Relaxed structures: Pt(001) on ThO2(111) (fluorite structure)

The metal film is strained to fit the substrate, and the learned potential PET-MAD placed it. DFT then relaxed the substrate's upper half and the film's two nearest planes, with the rest of the film rigid.

The substrate's slab alone (48 O and 24 Th atoms), relaxed in r2SCAN+rVV10:
72
Lattice="7.901 0 0 0 13.685 0 0 0 27.2464" pbc="T T F"
O 3.949 2.281 5.5
O 7.9 2.281 5.5
O 1.974 5.703 5.5
O 5.924 5.703 5.5
O 3.949 9.124 5.5
O 7.9 9.124 5.5
O 1.974 12.545 5.5
O 5.924 12.545 5.5
Th 1.973 1.142 6.263
Th 5.924 1.142 6.263
Th 3.948 4.563 6.263
Th 7.899 4.563 6.263
Th 1.973 7.984 6.263
Th 5.924 7.984 6.263
Th 3.948 11.405 6.263
Th 7.899 11.405 6.263
O 3.949 0 7.082
O 7.9 0 7.082
O 1.974 3.421 7.082
O 5.925 3.421 7.082
O 3.949 6.842 7.082
O 7.9 6.842 7.082
O 1.974 10.264 7.082
O 5.925 10.264 7.082
O 1.975 1.14 8.637
O 5.926 1.14 8.637
O 0 4.561 8.637
O 3.951 4.561 8.637
O 1.975 7.982 8.637
O 5.926 7.982 8.637
O 0 11.404 8.637
O 3.951 11.404 8.637
Th 0 0 9.46
Th 3.951 0 9.46
Th 1.975 3.421 9.46
Th 5.926 3.421 9.46
Th 0 6.843 9.46
Th 3.951 6.843 9.46
Th 1.975 10.264 9.46
Th 5.926 10.264 9.46
O 0 2.28 10.284
O 3.951 2.28 10.284
O 1.976 5.702 10.284
O 5.926 5.702 10.284
O 0 9.123 10.284
O 3.951 9.123 10.284
O 1.976 12.544 10.284
O 5.926 12.544 10.284
O 0.001 0.001 11.839
O 3.951 0.001 11.839
O 1.976 3.422 11.839
O 5.927 3.422 11.839
O 0.001 6.843 11.839
O 3.951 6.843 11.839
O 1.976 10.264 11.839
O 5.927 10.264 11.839
Th 0 2.282 12.657
Th 3.951 2.282 12.657
Th 1.976 5.703 12.657
Th 5.926 5.703 12.657
Th 0 9.124 12.657
Th 3.951 9.124 12.657
Th 1.976 12.545 12.657
Th 5.926 12.545 12.657
O 1.976 1.141 13.42
O 5.927 1.141 13.42
O 0.001 4.562 13.42
O 3.952 4.562 13.42
O 1.976 7.984 13.42
O 5.927 7.984 13.42
O 0.001 11.405 13.42
O 3.952 11.405 13.42

The strained film alone (60 Pt atoms), relaxed in r2SCAN+rVV10:
60
Lattice="7.901 0 0 0 13.685 0 0 0 27.2464" pbc="T T F"
Pt 1.465 2.054 15.584
Pt 4.099 2.054 15.584
Pt 6.733 2.054 15.584
Pt 1.465 4.791 15.584
Pt 4.099 4.791 15.584
Pt 6.733 4.791 15.584
Pt 1.465 7.528 15.584
Pt 4.099 7.528 15.584
Pt 6.733 7.528 15.584
Pt 1.465 10.265 15.584
Pt 4.099 10.265 15.584
Pt 6.733 10.265 15.584
Pt 1.465 13.002 15.584
Pt 4.099 13.002 15.584
Pt 6.733 13.002 15.584
Pt 0.149 0.688 17.596
Pt 2.782 0.688 17.596
Pt 5.416 0.688 17.596
Pt 0.149 3.425 17.596
Pt 2.782 3.425 17.596
Pt 5.416 3.425 17.596
Pt 0.149 6.162 17.596
Pt 2.782 6.162 17.596
Pt 5.416 6.162 17.596
Pt 0.149 8.899 17.596
Pt 2.782 8.899 17.596
Pt 5.416 8.899 17.596
Pt 0.149 11.636 17.596
Pt 2.782 11.636 17.596
Pt 5.416 11.636 17.596
Pt 1.466 2.059 19.629
Pt 4.1 2.059 19.629
Pt 6.733 2.059 19.629
Pt 1.466 4.796 19.629
Pt 4.1 4.796 19.629
Pt 6.733 4.796 19.629
Pt 1.466 7.533 19.629
Pt 4.1 7.533 19.629
Pt 6.733 7.533 19.629
Pt 1.466 10.27 19.629
Pt 4.1 10.27 19.629
Pt 6.733 10.27 19.629
Pt 1.466 13.007 19.629
Pt 4.1 13.007 19.629
Pt 6.733 13.007 19.629
Pt 0.149 0.69 21.592
Pt 2.783 0.69 21.592
Pt 5.417 0.69 21.592
Pt 0.149 3.427 21.592
Pt 2.783 3.427 21.592
Pt 5.417 3.427 21.592
Pt 0.149 6.164 21.592
Pt 2.783 6.164 21.592
Pt 5.417 6.164 21.592
Pt 0.149 8.902 21.592
Pt 2.783 8.902 21.592
Pt 5.417 8.902 21.592
Pt 0.149 11.638 21.592
Pt 2.783 11.638 21.592
Pt 5.417 11.638 21.592
